Relaxed structures from a DFT study of C2H6 adsorbed on bare Ge(100), with buckled dimers (p(2×2))

They can include metastable forms and reference structures, such as a clean host or a free molecule. Learned potentials proposed many of the starting structures, and made any amorphous part.

A slab (C2Ge56H22), relaxed in r2SCAN+rVV10 with the first 32 atoms held:
80
Lattice="11.3135 0 0 0 11.3135 0 0 0 31" pbc="T T F"
H 3.683 0.842 5.007
H 9.322 0.855 5
H 4.815 1.974 5.007
H 10.459 1.992 5
H 0.855 3.665 5
H 6.498 3.683 5.007
H 1.992 4.802 5
H 7.63 4.815 5.007
H 3.665 6.511 5
H 9.34 6.498 5.007
H 4.802 7.649 5
H 10.472 7.63 5.007
H 0.842 9.34 5.007
H 6.511 9.322 5
H 1.974 10.472 5.007
H 7.649 10.459 5
Ge 2.828 0 5.938
Ge 8.485 0 5.938
Ge 0 2.828 5.938
Ge 5.657 2.828 5.938
Ge 2.828 5.657 5.938
Ge 8.485 5.657 5.938
Ge 0 8.485 5.938
Ge 5.657 8.485 5.938
Ge 1.414 1.414 7.353
Ge 7.071 1.414 7.353
Ge 4.243 4.243 7.353
Ge 9.899 4.243 7.353
Ge 1.414 7.071 7.353
Ge 7.071 7.071 7.353
Ge 4.243 9.899 7.353
Ge 9.899 9.899 7.353
Ge 11.306 0.006 8.76
Ge 8.532 2.78 8.76
Ge 2.781 2.875 8.758
Ge 0.007 5.65 8.761
Ge 5.65 5.665 8.759
Ge 2.874 8.439 8.76
Ge 8.439 8.532 8.759
Ge 5.664 11.307 8.761
Ge 4.22 1.443 10.078
Ge 7.099 4.223 10.076
Ge 9.879 7.1 10.081
Ge 1.441 9.878 10.08
Ge 9.922 1.388 10.264
Ge 1.389 4.263 10.263
Ge 4.264 7.046 10.262
Ge 7.048 9.922 10.263
Ge 2.833 0.001 11.465
Ge 5.663 2.834 11.461
Ge 8.491 5.658 11.464
Ge 0.003 8.49 11.471
Ge 0.001 2.821 11.722
Ge 2.828 5.652 11.72
Ge 5.656 8.483 11.718
Ge 8.485 11.31 11.723
Ge 7.094 1.567 13.044
Ge 1.566 1.435 13.061
Ge 4.203 4.08 13.059
Ge 9.743 4.2 13.057
Ge 7.217 7.094 13.052
Ge 1.445 7.218 13.058
Ge 9.861 9.741 13.068
Ge 4.085 9.863 13.051
Ge 4.967 0.68 13.85
Ge 6.34 4.956 13.831
Ge 10.619 6.337 13.834
Ge 0.69 10.61 13.845
Ge 3.266 2.38 14.681
Ge 8.028 3.268 14.664
Ge 8.926 8.021 14.664
Ge 2.388 8.922 14.67
H 8.426 0.155 15.634
H 6.325 10.094 15.857
H 5.983 0.478 16.271
C 6.549 10.897 16.565
C 8.04 11.192 16.619
H 8.598 10.316 16.953
H 8.258 0.704 17.298
H 6.157 10.593 17.538

A slab (C2Ge56H22), relaxed in r2SCAN+rVV10 with the first 32 atoms held:
80
Lattice="11.3135 0 0 0 11.3135 0 0 0 31" pbc="T T F"
H 3.683 0.842 5.007
H 9.322 0.855 5
H 4.815 1.974 5.007
H 10.459 1.992 5
H 0.855 3.665 5
H 6.498 3.683 5.007
H 1.992 4.802 5
H 7.63 4.815 5.007
H 3.665 6.511 5
H 9.34 6.498 5.007
H 4.802 7.649 5
H 10.472 7.63 5.007
H 0.842 9.34 5.007
H 6.511 9.322 5
H 1.974 10.472 5.007
H 7.649 10.459 5
Ge 2.828 0 5.938
Ge 8.485 0 5.938
Ge 0 2.828 5.938
Ge 5.657 2.828 5.938
Ge 2.828 5.657 5.938
Ge 8.485 5.657 5.938
Ge 0 8.485 5.938
Ge 5.657 8.485 5.938
Ge 1.414 1.414 7.353
Ge 7.071 1.414 7.353
Ge 4.243 4.243 7.353
Ge 9.899 4.243 7.353
Ge 1.414 7.071 7.353
Ge 7.071 7.071 7.353
Ge 4.243 9.899 7.353
Ge 9.899 9.899 7.353
Ge 11.307 0.005 8.762
Ge 8.533 2.781 8.759
Ge 2.781 2.876 8.759
Ge 0.006 5.651 8.761
Ge 5.648 5.664 8.759
Ge 2.875 8.438 8.759
Ge 8.439 8.532 8.759
Ge 5.664 11.306 8.76
Ge 4.216 1.437 10.077
Ge 7.092 4.216 10.074
Ge 9.873 7.096 10.081
Ge 1.438 9.871 10.082
Ge 9.926 1.391 10.264
Ge 1.389 4.266 10.263
Ge 4.266 7.048 10.262
Ge 7.049 9.924 10.262
Ge 2.828 0 11.465
Ge 5.656 2.825 11.462
Ge 8.479 5.653 11.46
Ge -0.001 8.482 11.474
Ge 8.491 -0.001 11.721
Ge 0 2.829 11.724
Ge 2.826 5.658 11.719
Ge 5.658 8.486 11.717
Ge 4.212 4.093 13.05
Ge 9.741 4.217 13.048
Ge 1.572 1.447 13.058
Ge 7.108 1.567 13.053
Ge 7.227 7.109 13.054
Ge 1.449 7.222 13.066
Ge 9.872 9.749 13.066
Ge 4.092 9.866 13.055
Ge 4.973 0.689 13.829
Ge 6.346 4.973 13.827
Ge 10.621 6.349 13.845
Ge 0.698 10.625 13.849
Ge 3.289 2.38 14.66
Ge 8.032 3.285 14.66
Ge 8.927 8.044 14.677
Ge 2.392 8.929 14.675
H 10.688 1.961 15.629
H 0.769 4.064 15.638
C 11.21 2.288 16.533
C 0.162 3.786 16.505
H 10.539 4.349 16.457
H 0.83 1.724 16.599
H 10.587 2.011 17.385
H 0.7 4.112 17.397

A slab (C2Ge56H22), relaxed in r2SCAN+rVV10 with the first 32 atoms held:
80
Lattice="11.3135 0 0 0 11.3135 0 0 0 31" pbc="T T F"
H 3.683 0.842 5.007
H 9.322 0.855 5
H 4.815 1.974 5.007
H 10.459 1.992 5
H 0.855 3.665 5
H 6.498 3.683 5.007
H 1.992 4.802 5
H 7.63 4.815 5.007
H 3.665 6.511 5
H 9.34 6.498 5.007
H 4.802 7.649 5
H 10.472 7.63 5.007
H 0.842 9.34 5.007
H 6.511 9.322 5
H 1.974 10.472 5.007
H 7.649 10.459 5
Ge 2.828 0 5.938
Ge 8.485 0 5.938
Ge 0 2.828 5.938
Ge 5.657 2.828 5.938
Ge 2.828 5.657 5.938
Ge 8.485 5.657 5.938
Ge 0 8.485 5.938
Ge 5.657 8.485 5.938
Ge 1.414 1.414 7.353
Ge 7.071 1.414 7.353
Ge 4.243 4.243 7.353
Ge 9.899 4.243 7.353
Ge 1.414 7.071 7.353
Ge 7.071 7.071 7.353
Ge 4.243 9.899 7.353
Ge 9.899 9.899 7.353
Ge 11.307 0.006 8.761
Ge 8.533 2.78 8.759
Ge 2.781 2.875 8.759
Ge 0.007 5.65 8.761
Ge 5.65 5.666 8.759
Ge 2.875 8.439 8.76
Ge 8.438 8.532 8.759
Ge 5.664 11.307 8.761
Ge 4.22 1.444 10.078
Ge 7.099 4.224 10.075
Ge 9.879 7.1 10.08
Ge 1.443 9.879 10.082
Ge 9.923 1.388 10.264
Ge 1.389 4.263 10.263
Ge 4.264 7.046 10.263
Ge 7.048 9.922 10.262
Ge 2.836 0.003 11.469
Ge 5.663 2.836 11.459
Ge 8.491 5.658 11.464
Ge 0.004 8.489 11.47
Ge 0.002 2.822 11.723
Ge 2.828 5.653 11.72
Ge 5.656 8.484 11.718
Ge 8.486 11.31 11.722
Ge 7.094 1.568 13.041
Ge 1.567 1.437 13.063
Ge 4.203 4.081 13.057
Ge 9.743 4.201 13.058
Ge 7.217 7.095 13.051
Ge 1.444 7.218 13.058
Ge 9.862 9.741 13.066
Ge 4.087 9.861 13.057
Ge 4.968 0.681 13.85
Ge 6.34 4.958 13.829
Ge 10.618 6.339 13.835
Ge 0.69 10.611 13.846
Ge 3.269 2.38 14.681
Ge 8.026 3.269 14.662
Ge 8.924 8.024 14.664
Ge 2.386 8.921 14.672
H 8.57 0.19 15.582
H 6.372 10.32 15.934
H 6.203 0.735 16.324
C 6.698 11.113 16.613
C 8.211 11.272 16.589
H 8.706 10.353 16.907
H 8.535 0.768 17.244
H 6.332 10.859 17.609

A slab (C2Ge56H22), relaxed in r2SCAN+rVV10 with the first 32 atoms held:
80
Lattice="11.3135 0 0 0 11.3135 0 0 0 31" pbc="T T F"
H 3.683 0.842 5.007
H 9.322 0.855 5
H 4.815 1.974 5.007
H 10.459 1.992 5
H 0.855 3.665 5
H 6.498 3.683 5.007
H 1.992 4.802 5
H 7.63 4.815 5.007
H 3.665 6.511 5
H 9.34 6.498 5.007
H 4.802 7.649 5
H 10.472 7.63 5.007
H 0.842 9.34 5.007
H 6.511 9.322 5
H 1.974 10.472 5.007
H 7.649 10.459 5
Ge 2.828 0 5.938
Ge 8.485 0 5.938
Ge 0 2.828 5.938
Ge 5.657 2.828 5.938
Ge 2.828 5.657 5.938
Ge 8.485 5.657 5.938
Ge 0 8.485 5.938
Ge 5.657 8.485 5.938
Ge 1.414 1.414 7.353
Ge 7.071 1.414 7.353
Ge 4.243 4.243 7.353
Ge 9.899 4.243 7.353
Ge 1.414 7.071 7.353
Ge 7.071 7.071 7.353
Ge 4.243 9.899 7.353
Ge 9.899 9.899 7.353
Ge 11.306 0.007 8.761
Ge 8.533 2.782 8.759
Ge 2.781 2.877 8.759
Ge 0.006 5.65 8.761
Ge 5.65 5.663 8.761
Ge 2.875 8.439 8.759
Ge 8.439 8.532 8.76
Ge 5.663 11.305 8.759
Ge 4.213 1.433 10.075
Ge 7.092 4.212 10.079
Ge 9.87 7.091 10.081
Ge 1.434 9.869 10.08
Ge 9.925 1.394 10.263
Ge 1.392 4.27 10.264
Ge 4.266 7.049 10.263
Ge 7.05 9.925 10.262
Ge 5.649 2.821 11.461
Ge 8.478 5.654 11.466
Ge 11.309 8.479 11.47
Ge 2.821 11.312 11.465
Ge 8.486 0.005 11.72
Ge 0 2.836 11.722
Ge 2.829 5.661 11.722
Ge 5.658 8.488 11.718
Ge 4.222 4.092 13.043
Ge 1.573 1.46 13.059
Ge 7.112 1.579 13.058
Ge 9.749 4.223 13.061
Ge 7.23 7.112 13.053
Ge 1.454 7.232 13.067
Ge 9.872 9.755 13.057
Ge 4.098 9.879 13.052
Ge 4.975 0.703 13.831
Ge 6.35 4.979 13.85
Ge 10.626 6.362 13.845
Ge 0.697 10.636 13.834
Ge 3.288 2.393 14.665
Ge 8.049 3.279 14.68
Ge 8.929 8.052 14.67
Ge 2.39 8.951 14.664
H 2.866 5.528 15.629
H 5.005 6.838 15.88
H 5.289 5.128 16.288
C 3.25 5.792 16.619
C 4.75 6.039 16.581
H 2.716 6.685 16.949
H 2.999 4.973 17.294
H 5.141 6.328 17.559
